Relaxed structures from a DFT study of an adlayer of CH3CH(CH2)CH3 on Al/Rh-terminated RhAl(110)

They can include metastable forms and reference structures, such as a clean host or a free molecule. Learned potentials proposed many of the starting structures, and made any amorphous part.

A slab (Al32C4H9Rh32), relaxed in rev-vdW-DF2 with the first 32 atoms held:
77
Lattice="10.3569 0 0 -3.4523 9.7646 0 0 0 25" pbc="T T F"
Rh 0.863 1.221 6
Al 3.452 1.221 6
Rh 6.042 1.221 6
Al 8.631 1.221 6
Al 0 3.662 6
Rh 2.589 3.662 6
Al 5.178 3.662 6
Rh 7.768 3.662 6
Rh -0.863 6.103 6
Al 1.726 6.103 6
Rh 4.315 6.103 6
Al 6.905 6.103 6
Al -1.726 8.544 6
Rh 0.863 8.544 6
Al 3.452 8.544 6
Rh 6.042 8.544 6
Al 0 0 8.114
Rh 2.589 0 8.114
Al 5.178 0 8.114
Rh 7.768 0 8.114
Rh -0.863 2.441 8.114
Al 1.726 2.441 8.114
Rh 4.315 2.441 8.114
Al 6.905 2.441 8.114
Al -1.726 4.882 8.114
Rh 0.863 4.882 8.114
Al 3.452 4.882 8.114
Rh 6.042 4.882 8.114
Rh -2.589 7.324 8.114
Al 0 7.324 8.114
Rh 2.589 7.324 8.114
Al 5.179 7.324 8.114
Rh 0.857 1.227 10.194
Al 3.454 1.223 10.245
Rh 6.046 1.216 10.182
Rh 2.571 3.677 10.183
Al 5.177 3.659 10.243
Rh 7.775 3.658 10.194
Rh -0.842 6.09 10.184
Rh 4.315 6.102 10.187
Al 6.906 6.106 10.245
Al -1.727 8.542 10.244
Rh 0.862 8.543 10.188
Al 3.451 8.543 10.248
Rh 6.036 8.546 10.183
Al 8.629 1.218 10.255
Al 0.002 3.661 10.275
Al 1.728 6.106 10.274
Rh 4.315 2.443 12.242
Rh -2.589 7.328 12.242
Rh 2.586 0.003 12.252
Rh 9.49 2.438 12.283
Rh 6.044 4.879 12.251
Rh 2.598 7.336 12.258
Rh 4.311 9.758 12.258
Al 5.173 0.005 12.44
Al 6.886 2.434 12.416
Al 1.752 2.452 12.409
Al -1.727 4.914 12.401
Rh 0.857 4.881 12.389
Al 3.455 4.872 12.411
Al -0.012 7.324 12.415
Al 5.183 7.319 12.438
Al 6.904 9.749 12.418
H -0.831 2.666 14.379
C 0.929 4.911 14.592
H 1.233 5.939 14.838
H 1.764 4.265 14.915
H -1.198 5.079 15.002
C -0.616 3.049 15.414
C -0.314 4.541 15.408
H 0.241 2.467 15.79
H 8.854 2.805 16.019
C -0.13 5.027 16.857
H 0.027 6.115 16.889
H 0.746 4.543 17.318
H -1.013 4.789 17.47

A slab (Al32C4H9Rh32), relaxed in rev-vdW-DF2 with the first 32 atoms held:
77
Lattice="10.3569 0 0 -3.4523 9.7646 0 0 0 25" pbc="T T F"
Rh 0.863 1.221 6
Al 3.452 1.221 6
Rh 6.042 1.221 6
Al 8.631 1.221 6
Al 0 3.662 6
Rh 2.589 3.662 6
Al 5.178 3.662 6
Rh 7.768 3.662 6
Rh -0.863 6.103 6
Al 1.726 6.103 6
Rh 4.315 6.103 6
Al 6.905 6.103 6
Al -1.726 8.544 6
Rh 0.863 8.544 6
Al 3.452 8.544 6
Rh 6.042 8.544 6
Al 0 0 8.114
Rh 2.589 0 8.114
Al 5.178 0 8.114
Rh 7.768 0 8.114
Rh -0.863 2.441 8.114
Al 1.726 2.441 8.114
Rh 4.315 2.441 8.114
Al 6.905 2.441 8.114
Al -1.726 4.882 8.114
Rh 0.863 4.882 8.114
Al 3.452 4.882 8.114
Rh 6.042 4.882 8.114
Rh -2.589 7.324 8.114
Al 0 7.324 8.114
Rh 2.589 7.324 8.114
Al 5.179 7.324 8.114
Rh 0.883 1.209 10.183
Rh 6.041 1.219 10.188
Al 8.632 1.223 10.245
Al -0.002 3.659 10.243
Rh 2.588 3.661 10.187
Al 5.178 3.66 10.248
Rh 7.762 3.665 10.182
Rh -0.869 6.109 10.193
Al 1.729 6.105 10.245
Rh 4.319 6.099 10.183
Al 3.451 8.542 10.244
Rh 6.049 8.54 10.194
Rh 0.844 8.559 10.184
Al 3.454 1.223 10.275
Al 6.902 6.1 10.255
Al -1.727 8.546 10.275
Rh -0.861 2.442 12.242
Rh 2.593 7.325 12.243
Rh 4.324 2.453 12.258
Rh 0.859 4.883 12.251
Rh 6.037 4.875 12.258
Rh 7.765 7.319 12.283
Rh 4.319 9.762 12.252
Al 0.001 0.028 12.409
Al 1.716 2.44 12.411
Al 6.911 2.437 12.44
Al 3.447 4.886 12.438
Al 8.63 4.862 12.416
Al 0.03 7.333 12.401
Al 5.164 7.317 12.418
Rh -0.863 9.758 12.39
Al 1.73 9.754 12.415
H -2.39 7.427 14.377
C 2.588 0.075 14.592
H 3.457 0.703 14.839
H 1.701 0.648 14.913
H 0.002 7.89 15.009
C -2.108 7.762 15.412
C -0.802 8.545 15.41
H -2.944 8.378 15.78
H -2.046 6.848 16.022
C -0.412 8.883 16.861
H 0.56 9.396 16.896
H -1.163 9.547 17.318
H -0.342 7.972 17.475

A slab (Al32C4H9Rh32), relaxed in rev-vdW-DF2 with the first 32 atoms held:
77
Lattice="10.3569 0 0 -3.4523 9.7646 0 0 0 25" pbc="T T F"
Rh 0.863 1.221 6
Al 3.452 1.221 6
Rh 6.042 1.221 6
Al 8.631 1.221 6
Al 0 3.662 6
Rh 2.589 3.662 6
Al 5.178 3.662 6
Rh 7.768 3.662 6
Rh -0.863 6.103 6
Al 1.726 6.103 6
Rh 4.315 6.103 6
Al 6.905 6.103 6
Al -1.726 8.544 6
Rh 0.863 8.544 6
Al 3.452 8.544 6
Rh 6.042 8.544 6
Al 0 0 8.114
Rh 2.589 0 8.114
Al 5.178 0 8.114
Rh 7.768 0 8.114
Rh -0.863 2.441 8.114
Al 1.726 2.441 8.114
Rh 4.315 2.441 8.114
Al 6.905 2.441 8.114
Al -1.726 4.882 8.114
Rh 0.863 4.882 8.114
Al 3.452 4.882 8.114
Rh 6.042 4.882 8.114
Rh -2.589 7.324 8.114
Al 0 7.324 8.114
Rh 2.589 7.324 8.114
Al 5.179 7.324 8.114
Rh 0.854 1.227 10.195
Al 3.457 1.221 10.244
Rh 6.046 1.216 10.182
Rh 2.574 3.682 10.185
Al 5.178 3.66 10.243
Rh 7.78 3.654 10.195
Rh -0.845 6.096 10.182
Rh 4.315 6.101 10.19
Al 6.902 6.108 10.245
Al -1.73 8.542 10.24
Rh 0.863 8.542 10.187
Rh 6.033 8.548 10.182
Al 8.625 1.212 10.259
Al 0.003 3.664 10.267
Al 1.728 6.104 10.275
Al 3.449 8.539 10.251
Rh 4.328 2.443 12.243
Rh -2.585 7.331 12.239
Rh -0.868 9.755 12.248
Rh 9.493 2.436 12.286
Rh 6.043 4.875 12.253
Rh 2.589 7.322 12.266
Rh 4.305 9.75 12.263
Al 1.778 2.432 12.375
Al 6.896 2.428 12.424
Rh 0.842 4.824 12.387
Al 3.446 4.875 12.441
Al 8.612 4.927 12.375
Al -0.001 7.31 12.422
Al 5.185 7.314 12.441
Al 6.896 9.745 12.424
Al 1.717 9.763 12.438
H -0.595 2.762 14.258
C 0.366 4.748 14.537
H -0.348 5.549 14.788
H 1.826 2.448 15.035
H 1.317 5.022 15.018
C -0.148 3.408 15.095
H 8.215 4.146 15.596
C 0.968 2.576 15.718
H 0.618 1.572 16.003
C 9.05 3.61 16.074
H 8.67 2.647 16.447
H 1.348 3.082 16.62
H -0.971 4.209 16.936

A slab (Al32C4H9Rh32), relaxed in rev-vdW-DF2 with the first 32 atoms held:
77
Lattice="10.3569 0 0 -3.4523 9.7646 0 0 0 25" pbc="T T F"
Rh 0.863 1.221 6
Al 3.452 1.221 6
Rh 6.042 1.221 6
Al 8.631 1.221 6
Al 0 3.662 6
Rh 2.589 3.662 6
Al 5.178 3.662 6
Rh 7.768 3.662 6
Rh -0.863 6.103 6
Al 1.726 6.103 6
Rh 4.315 6.103 6
Al 6.905 6.103 6
Al -1.726 8.544 6
Rh 0.863 8.544 6
Al 3.452 8.544 6
Rh 6.042 8.544 6
Al 0 0 8.114
Rh 2.589 0 8.114
Al 5.178 0 8.114
Rh 7.768 0 8.114
Rh -0.863 2.441 8.114
Al 1.726 2.441 8.114
Rh 4.315 2.441 8.114
Al 6.905 2.441 8.114
Al -1.726 4.882 8.114
Rh 0.863 4.882 8.114
Al 3.452 4.882 8.114
Rh 6.042 4.882 8.114
Rh -2.589 7.324 8.114
Al 0 7.324 8.114
Rh 2.589 7.324 8.114
Al 5.179 7.324 8.114
Rh 0.873 1.216 10.193
Rh 6.023 1.236 10.188
Al 8.631 1.22 10.242
Al -0.001 3.666 10.244
Rh 2.607 3.651 10.184
Rh 7.767 3.66 10.188
Rh -0.871 6.107 10.182
Al 1.722 6.101 10.24
Rh 4.317 6.1 10.183
Al 6.904 6.101 10.247
Rh 0.857 8.55 10.194
Al 3.455 8.545 10.242
Rh 6.046 8.539 10.18
Al 3.454 1.222 10.28
Al 5.179 3.657 10.281
Al -1.726 8.543 10.258
Rh 7.776 0.001 12.237
Rh 0.867 4.883 12.238
Rh 2.586 7.321 12.245
Rh -0.856 2.438 12.251
Rh 6.05 4.895 12.26
Rh 7.762 7.315 12.259
Rh -0.862 9.758 12.292
Al 5.205 0.01 12.402
Rh 4.319 2.419 12.4
Al 6.908 2.432 12.422
Al 1.727 2.47 12.4
Al -1.717 4.878 12.443
Al 3.444 4.883 12.394
Al -0.001 7.303 12.419
Al 5.173 7.326 12.434
Al 6.893 9.758 12.411
H 2.774 0.097 14.431
C 4.03 2.719 14.593
H 3.145 3.361 14.746
H 5.335 0.032 14.85
H 4.903 3.335 14.86
C 2.702 0.669 15.399
H 1.769 1.252 15.371
C 3.931 1.55 15.578
C 5.199 0.714 15.71
H 6.101 1.342 15.771
H -0.835 9.672 16.19
H 5.159 0.073 16.605
H 3.792 2.055 16.561

A slab (Al32C8H18Rh32), relaxed in rev-vdW-DF2 with the first 32 atoms held:
90
Lattice="10.3569 0 0 -3.4523 9.7646 0 0 0 25" pbc="T T F"
Rh 0.863 1.221 6
Al 3.452 1.221 6
Rh 6.042 1.221 6
Al 8.631 1.221 6
Al 0 3.662 6
Rh 2.589 3.662 6
Al 5.178 3.662 6
Rh 7.768 3.662 6
Rh -0.863 6.103 6
Al 1.726 6.103 6
Rh 4.315 6.103 6
Al 6.905 6.103 6
Al -1.726 8.544 6
Rh 0.863 8.544 6
Al 3.452 8.544 6
Rh 6.042 8.544 6
Al 0 0 8.114
Rh 2.589 0 8.114
Al 5.178 0 8.114
Rh 7.768 0 8.114
Rh -0.863 2.441 8.114
Al 1.726 2.441 8.114
Rh 4.315 2.441 8.114
Al 6.905 2.441 8.114
Al -1.726 4.882 8.114
Rh 0.863 4.882 8.114
Al 3.452 4.882 8.114
Rh 6.042 4.882 8.114
Rh -2.589 7.324 8.114
Al 0 7.324 8.114
Rh 2.589 7.324 8.114
Al 5.179 7.324 8.114
Rh 0.879 1.212 10.19
Rh 6.045 1.216 10.183
Rh 2.57 3.677 10.183
Al 5.178 3.659 10.242
Rh 7.771 3.658 10.189
Rh -0.847 6.095 10.19
Rh 4.319 6.098 10.183
Al 3.452 8.541 10.242
Rh 6.044 8.54 10.189
Rh 0.844 8.559 10.183
Al 3.456 1.226 10.271
Al 8.632 1.219 10.251
Al -0.001 3.662 10.27
Al 1.73 6.108 10.271
Al 6.905 6.101 10.251
Al -1.728 8.544 10.27
Rh 4.327 2.462 12.245
Rh 2.601 7.344 12.245
Rh 9.495 2.43 12.267
Rh 6.04 4.873 12.256
Rh 7.768 7.312 12.267
Rh 4.314 9.755 12.256
Rh 2.578 0.013 12.393
Al 5.18 0.001 12.411
Al 6.896 2.43 12.436
Al 1.747 2.463 12.372
Rh 0.852 4.896 12.393
Al 3.454 4.883 12.411
Al 8.626 4.877 12.389
Al 0.021 7.345 12.372
Al 5.17 7.312 12.436
Al 6.9 9.76 12.388
H -0.538 2.522 14.449
H -2.269 7.406 14.447
C 1.038 4.872 14.583
C -0.69 9.752 14.584
H 3.614 0.644 14.819
H 1.94 2.907 14.838
H 1.888 5.53 14.819
H 0.208 7.785 14.837
H 1.867 0.511 14.958
H 0.141 5.395 14.958
C 1.185 3.551 15.348
C -0.545 8.43 15.347
C -0.123 2.777 15.457
C -1.855 7.658 15.456
H -0.002 1.828 16.003
H -0.893 3.378 15.97
H -1.735 6.708 16
H -2.624 8.26 15.97
H 2.722 4.323 16.699
H 0.993 9.199 16.699
C 1.743 3.824 16.755
C 0.014 8.701 16.754
H 1.866 2.888 17.322
H 1.058 4.478 17.319
H 0.135 7.765 17.322
H -0.669 9.357 17.319

A slab (Al32C8H18Rh32), relaxed in rev-vdW-DF2 with the first 32 atoms held:
90
Lattice="10.3569 0 0 -3.4523 9.7646 0 0 0 25" pbc="T T F"
Rh 0.863 1.221 6
Al 3.452 1.221 6
Rh 6.042 1.221 6
Al 8.631 1.221 6
Al 0 3.662 6
Rh 2.589 3.662 6
Al 5.178 3.662 6
Rh 7.768 3.662 6
Rh -0.863 6.103 6
Al 1.726 6.103 6
Rh 4.315 6.103 6
Al 6.905 6.103 6
Al -1.726 8.544 6
Rh 0.863 8.544 6
Al 3.452 8.544 6
Rh 6.042 8.544 6
Al 0 0 8.114
Rh 2.589 0 8.114
Al 5.178 0 8.114
Rh 7.768 0 8.114
Rh -0.863 2.441 8.114
Al 1.726 2.441 8.114
Rh 4.315 2.441 8.114
Al 6.905 2.441 8.114
Al -1.726 4.882 8.114
Rh 0.863 4.882 8.114
Al 3.452 4.882 8.114
Rh 6.042 4.882 8.114
Rh -2.589 7.324 8.114
Al 0 7.324 8.114
Rh 2.589 7.324 8.114
Al 5.179 7.324 8.114
Rh 0.855 1.227 10.193
Al 3.459 1.223 10.241
Rh 6.068 1.202 10.179
Rh 2.57 3.679 10.177
Al 5.176 3.658 10.238
Rh 7.773 3.657 10.194
Rh -0.837 6.09 10.178
Rh 4.307 6.108 10.193
Al 6.905 6.11 10.241
Al -1.729 8.54 10.24
Rh 0.869 8.54 10.195
Rh 6.017 8.562 10.18
Al 8.627 1.216 10.282
Al -0.001 3.663 10.267
Al 1.725 6.103 10.283
Al 3.45 8.539 10.281
Rh 4.319 2.448 12.228
Rh 6.033 4.881 12.248
Rh -2.593 7.334 12.229
Rh -0.865 9.761 12.25
Rh -0.864 2.441 12.282
Rh 2.583 7.315 12.294
Al 5.173 0.03 12.404
Al 1.771 2.438 12.379
Al 6.878 2.433 12.41
Rh 0.821 4.849 12.384
Al 3.44 4.861 12.411
Al 8.607 4.925 12.382
Al -0.023 7.308 12.422
Al 5.2 7.33 12.413
Al 6.903 9.743 12.409
Rh 4.304 9.756 12.401
H -0.571 2.856 14.31
H 2.636 7.541 14.433
C 7.817 0.046 14.604
C 0.889 4.501 14.557
H 8.101 1.084 14.838
H 1.908 4.191 14.838
H 5.212 9.185 14.937
H 5.69 0.189 15.023
H 0.74 5.497 15.002
C -0.136 3.502 15.14
H 8.564 4.939 15.106
C 3.131 9.435 15.433
C 2.848 7.938 15.46
H 1.333 1.953 15.607
C -1.317 4.214 15.79
H 3.715 7.374 15.843
C 0.527 2.518 16.106
H 8.262 3.504 16.113
H 1.969 7.695 16.078
H -0.201 1.794 16.505
H -0.975 4.778 16.674
C 6.767 0.18 16.873
H 6.905 1.272 16.89
H 0.974 3.063 16.953
H 4.203 9.483 17.336
H 2.441 9.701 17.497

A slab (Al32C8H18Rh32), relaxed in rev-vdW-DF2 with the first 32 atoms held:
90
Lattice="10.3569 0 0 -3.4523 9.7646 0 0 0 25" pbc="T T F"
Rh 0.863 1.221 6
Al 3.452 1.221 6
Rh 6.042 1.221 6
Al 8.631 1.221 6
Al 0 3.662 6
Rh 2.589 3.662 6
Al 5.178 3.662 6
Rh 7.768 3.662 6
Rh -0.863 6.103 6
Al 1.726 6.103 6
Rh 4.315 6.103 6
Al 6.905 6.103 6
Al -1.726 8.544 6
Rh 0.863 8.544 6
Al 3.452 8.544 6
Rh 6.042 8.544 6
Al 0 0 8.114
Rh 2.589 0 8.114
Al 5.178 0 8.114
Rh 7.768 0 8.114
Rh -0.863 2.441 8.114
Al 1.726 2.441 8.114
Rh 4.315 2.441 8.114
Al 6.905 2.441 8.114
Al -1.726 4.882 8.114
Rh 0.863 4.882 8.114
Al 3.452 4.882 8.114
Rh 6.042 4.882 8.114
Rh -2.589 7.324 8.114
Al 0 7.324 8.114
Rh 2.589 7.324 8.114
Al 5.179 7.324 8.114
Rh 0.876 1.214 10.19
Rh 6.045 1.214 10.182
Rh 2.573 3.675 10.181
Al 5.178 3.659 10.24
Rh 7.77 3.659 10.188
Rh -0.847 6.095 10.193
Rh 4.318 6.099 10.181
Al 3.449 8.541 10.242
Rh 6.044 8.54 10.188
Rh 0.84 8.56 10.186
Al 3.455 1.224 10.272
Al 8.63 1.219 10.25
Al 0 3.662 10.27
Al 1.728 6.107 10.273
Al 6.904 6.103 10.251
Al -1.728 8.544 10.272
Rh 4.323 2.463 12.243
Rh 2.598 7.341 12.247
Rh 9.492 2.432 12.268
Rh 6.038 4.873 12.254
Rh 7.764 7.318 12.272
Rh 4.312 9.754 12.254
Rh 2.578 0.01 12.4
Al 10.35 0.002 12.383
Al 6.891 2.43 12.428
Al 1.742 2.462 12.368
Rh 0.842 4.887 12.392
Al 3.452 4.884 12.408
Al 8.622 4.887 12.384
Al 0.017 7.342 12.392
Al 5.165 7.311 12.43
Al 1.725 9.764 12.418
H -0.796 2.641 14.401
H -2.418 7.487 14.429
C 2.631 0.111 14.597
C 1.099 4.762 14.58
H 3.531 0.7 14.829
H 1.483 5.761 14.835
H 1.776 0.734 14.913
H 1.904 4.053 14.851
H -0.986 5.058 15.1
H -0.041 7.907 15.078
C -0.53 2.985 15.435
C -2.162 7.873 15.449
C -0.824 8.602 15.45
C -0.126 4.453 15.451
H -2.982 8.547 15.749
H 0.297 2.343 15.783
H 8.944 2.788 16.063
H -2.162 7.002 16.122
C 0.169 4.875 16.902
C -0.45 8.977 16.895
H 0.545 9.446 16.936
H 0.433 5.941 16.957
H 1.017 4.297 17.305
H -1.179 9.694 17.305
H -0.701 4.7 17.553
H -0.442 8.093 17.551

A slab (Al32C8H18Rh32), relaxed in rev-vdW-DF2 with the first 32 atoms held:
90
Lattice="10.3569 0 0 -3.4523 9.7646 0 0 0 25" pbc="T T F"
Rh 0.863 1.221 6
Al 3.452 1.221 6
Rh 6.042 1.221 6
Al 8.631 1.221 6
Al 0 3.662 6
Rh 2.589 3.662 6
Al 5.178 3.662 6
Rh 7.768 3.662 6
Rh -0.863 6.103 6
Al 1.726 6.103 6
Rh 4.315 6.103 6
Al 6.905 6.103 6
Al -1.726 8.544 6
Rh 0.863 8.544 6
Al 3.452 8.544 6
Rh 6.042 8.544 6
Al 0 0 8.114
Rh 2.589 0 8.114
Al 5.178 0 8.114
Rh 7.768 0 8.114
Rh -0.863 2.441 8.114
Al 1.726 2.441 8.114
Rh 4.315 2.441 8.114
Al 6.905 2.441 8.114
Al -1.726 4.882 8.114
Rh 0.863 4.882 8.114
Al 3.452 4.882 8.114
Rh 6.042 4.882 8.114
Rh -2.589 7.324 8.114
Al 0 7.324 8.114
Rh 2.589 7.324 8.114
Al 5.179 7.324 8.114
Rh 0.863 1.221 10.176
Al 3.451 1.217 10.243
Rh 6.041 1.221 10.188
Al 8.632 1.225 10.243
Rh 2.582 3.665 10.191
Rh 7.744 3.676 10.183
Rh -0.863 6.103 10.2
Rh 4.315 6.103 10.181
Rh 0.887 8.53 10.183
Rh 6.048 8.541 10.191
Al -0.006 3.655 10.25
Al 5.175 3.661 10.272
Al 1.729 6.101 10.268
Al 6.901 6.105 10.268
Al 3.455 8.545 10.272
Al -1.721 8.552 10.25
Rh 2.599 0.008 12.245
Rh 9.484 2.434 12.245
Rh 7.781 0.015 12.256
Rh 4.301 2.428 12.256
Rh 0.85 4.88 12.276
Rh -2.577 7.327 12.276
Al 0.012 0.022 12.425
Al 1.713 2.42 12.425
Al 6.91 2.446 12.425
Al 8.609 4.843 12.388
Al 3.464 4.89 12.368
Rh 6.033 4.895 12.385
Rh 2.597 7.312 12.385
Al 5.166 7.317 12.368
Al 0.021 7.364 12.387
Al 1.72 9.762 12.425
H 0.903 5.112 14.411
H 7.728 7.098 14.411
C 6.018 4.805 14.583
C 2.61 7.406 14.583
H 5.734 3.769 14.82
H 2.893 8.442 14.819
H 5.175 5.431 14.931
H 3.452 6.78 14.93
H 8.154 4.685 14.96
H 0.473 7.524 14.958
C 7.262 5.188 15.394
C 1.108 5.523 15.434
C 7.522 6.688 15.434
C 1.366 7.023 15.393
H 1.985 4.978 15.821
H 6.646 7.234 15.821
H 0.234 5.266 16.053
H -1.96 6.944 16.053
H 6.988 3.564 16.835
C 7.114 4.657 16.831
C 1.512 7.556 16.829
H 1.636 8.649 16.832
H 6.231 5.103 17.317
H 2.395 7.113 17.317
H 7.998 4.903 17.441
H 0.628 7.309 17.439

A slab (Al32C12H27Rh32), relaxed in rev-vdW-DF2 with the first 32 atoms held:
103
Lattice="10.3569 0 0 -3.4523 9.7646 0 0 0 25" pbc="T T F"
Rh 0.863 1.221 6
Al 3.452 1.221 6
Rh 6.042 1.221 6
Al 8.631 1.221 6
Al 0 3.662 6
Rh 2.589 3.662 6
Al 5.178 3.662 6
Rh 7.768 3.662 6
Rh -0.863 6.103 6
Al 1.726 6.103 6
Rh 4.315 6.103 6
Al 6.905 6.103 6
Al -1.726 8.544 6
Rh 0.863 8.544 6
Al 3.452 8.544 6
Rh 6.042 8.544 6
Al 0 0 8.114
Rh 2.589 0 8.114
Al 5.178 0 8.114
Rh 7.768 0 8.114
Rh -0.863 2.441 8.114
Al 1.726 2.441 8.114
Rh 4.315 2.441 8.114
Al 6.905 2.441 8.114
Al -1.726 4.882 8.114
Rh 0.863 4.882 8.114
Al 3.452 4.882 8.114
Rh 6.042 4.882 8.114
Rh -2.589 7.324 8.114
Al 0 7.324 8.114
Rh 2.589 7.324 8.114
Al 5.179 7.324 8.114
Rh 0.881 1.208 10.185
Rh 6.036 1.222 10.187
Al 8.632 1.22 10.246
Rh 2.575 3.677 10.192
Rh 7.751 3.672 10.184
Rh -0.847 6.096 10.188
Rh 4.34 6.084 10.181
Al 3.45 8.539 10.238
Rh 6.044 8.539 10.187
Rh 0.841 8.56 10.178
Al 3.453 1.223 10.275
Al -0.001 3.658 10.267
Al 5.179 3.661 10.272
Al 1.732 6.107 10.272
Al 6.905 6.103 10.275
Al -1.727 8.545 10.269
Rh 2.605 7.344 12.236
Rh 9.486 2.426 12.255
Rh 4.316 2.45 12.271
Rh -2.574 7.321 12.267
Rh 4.31 9.755 12.251
Rh 2.582 0.009 12.395
Al 1.728 2.444 12.367
Al 6.91 2.433 12.393
Al -1.72 4.875 12.357
Rh 0.857 4.865 12.403
Al 3.459 4.912 12.388
Rh 6.054 4.881 12.4
Al 0.031 7.34 12.364
Al 5.163 7.32 12.417
Al 1.73 9.747 12.413
Al 6.898 9.76 12.392
H -0.64 2.481 14.421
H -2.265 7.424 14.441
H 4.449 2.701 14.455
C 2.767 0.014 14.588
C 0.734 4.967 14.599
C 6.11 5.032 14.596
H 3.654 0.624 14.806
H 6.302 6.094 14.805
H 7.016 4.494 14.929
H -0.205 5.47 14.891
H 1.544 5.668 14.852
H 0.168 7.808 14.902
H 1.905 0.591 14.969
H 1.724 3.095 15.078
H 4.004 5.056 15.11
C -0.588 8.471 15.379
C -0.379 2.831 15.452
C 4.735 3.066 15.474
C 0.872 3.7 15.451
C 4.939 4.574 15.469
C -1.909 7.721 15.461
H 5.664 2.539 15.754
H 9.107 3.396 15.828
H -2.699 8.356 15.9
H -0.259 1.927 16.071
H -1.832 6.799 16.058
H 3.936 2.755 16.165
C -0.069 8.763 16.797
H 0.917 9.252 16.762
C 1.199 4.105 16.9
H 2.11 4.718 16.945
C 5.181 5.064 16.909
H 5.265 6.161 16.943
H 6.12 4.64 17.303
H 0.372 4.698 17.326
H -0.762 9.434 17.331
H 0.029 7.836 17.385
H 1.345 3.22 17.541
H 4.366 4.76 17.583

A slab (Al32C12H27Rh32), relaxed in rev-vdW-DF2 with the first 32 atoms held:
103
Lattice="10.3569 0 0 -3.4523 9.7646 0 0 0 25" pbc="T T F"
Rh 0.863 1.221 6
Al 3.452 1.221 6
Rh 6.042 1.221 6
Al 8.631 1.221 6
Al 0 3.662 6
Rh 2.589 3.662 6
Al 5.178 3.662 6
Rh 7.768 3.662 6
Rh -0.863 6.103 6
Al 1.726 6.103 6
Rh 4.315 6.103 6
Al 6.905 6.103 6
Al -1.726 8.544 6
Rh 0.863 8.544 6
Al 3.452 8.544 6
Rh 6.042 8.544 6
Al 0 0 8.114
Rh 2.589 0 8.114
Al 5.178 0 8.114
Rh 7.768 0 8.114
Rh -0.863 2.441 8.114
Al 1.726 2.441 8.114
Rh 4.315 2.441 8.114
Al 6.905 2.441 8.114
Al -1.726 4.882 8.114
Rh 0.863 4.882 8.114
Al 3.452 4.882 8.114
Rh 6.042 4.882 8.114
Rh -2.589 7.324 8.114
Al 0 7.324 8.114
Rh 2.589 7.324 8.114
Al 5.179 7.324 8.114
Rh 0.867 1.217 10.191
Rh 6.021 1.237 10.173
Al 8.63 1.216 10.237
Rh 2.588 3.662 10.189
Rh 7.761 3.664 10.19
Rh -0.865 6.101 10.184
Rh 4.314 6.105 10.196
Rh 0.863 8.547 10.194
Rh 6.068 8.527 10.175
Al 3.46 8.554 10.242
Al 3.45 1.226 10.267
Al -0.001 3.662 10.273
Al 5.173 3.657 10.273
Al 1.723 6.103 10.265
Al 6.909 6.101 10.267
Al -1.728 8.539 10.273
Rh 7.775 0.014 12.226
Rh 9.479 2.423 12.255
Rh 6.034 4.886 12.271
Rh 2.594 7.339 12.267
Rh -0.861 9.763 12.271
Al 5.216 0.036 12.377
Rh 4.298 2.443 12.382
Al 6.9 2.412 12.413
Al 1.725 2.459 12.383
Al -1.713 4.884 12.379
Rh 0.867 4.895 12.386
Al 3.431 4.86 12.37
Al -0.019 7.299 12.366
Rh 7.77 7.306 12.386
Al 5.194 7.371 12.382
Al 6.878 9.752 12.416
H 2.803 0.145 14.43
H 6.061 5.109 14.421
H 2.433 7.222 14.431
C 4.652 2.308 14.561
C 0.816 4.848 14.589
C 7.672 7.46 14.583
H 5.274 0.239 14.834
H 5.616 2.8 14.767
H 0.585 3.799 14.827
H -2.461 8.512 14.808
H -0.062 5.428 14.93
H 5.522 7.508 14.906
H 3.885 2.98 14.983
H 2.954 4.851 14.985
H -1.825 6.884 14.97
C 4.612 0.986 15.334
C 3.215 0.393 15.441
C 2.032 5.298 15.413
C 6.214 5.543 15.443
C 2.219 6.809 15.449
C 6.424 7.049 15.374
H 1.306 7.312 15.811
H 2.513 1.11 15.9
H 7.096 5.038 15.872
H 5.329 5.272 16.039
H -0.252 9.228 16.031
H 3.062 7.109 16.092
C 5.2 1.196 16.74
H 6.237 1.558 16.681
C 1.898 4.761 16.848
C 6.51 7.624 16.798
H 6.591 8.722 16.775
H 1.819 3.663 16.854
H 5.196 0.258 17.318
H 4.609 1.942 17.297
H 0.993 5.167 17.329
H 7.396 7.229 17.321
H 5.62 7.359 17.392
H 2.767 5.046 17.465
